Relaxed crystal structures

Ti2Cr4Si5 (Ibam), relaxed in r2SCAN:
{"group": "Ibam", "cell": {"a": 7.432, "b": 15.727, "c": 4.781}, "sites": [["Ti", "8j", 0.1163, 0.1425, 0], ["Cr", "8g", 0, 0.3086, 0.25], ["Cr", "8j", 0.2466, 0.437, 0], ["Si", "4a", 0, 0, 0.25], ["Si", "8j", 0.0815, 0.5642, 0], ["Si", "8j", 0.2061, 0.787, 0]]}
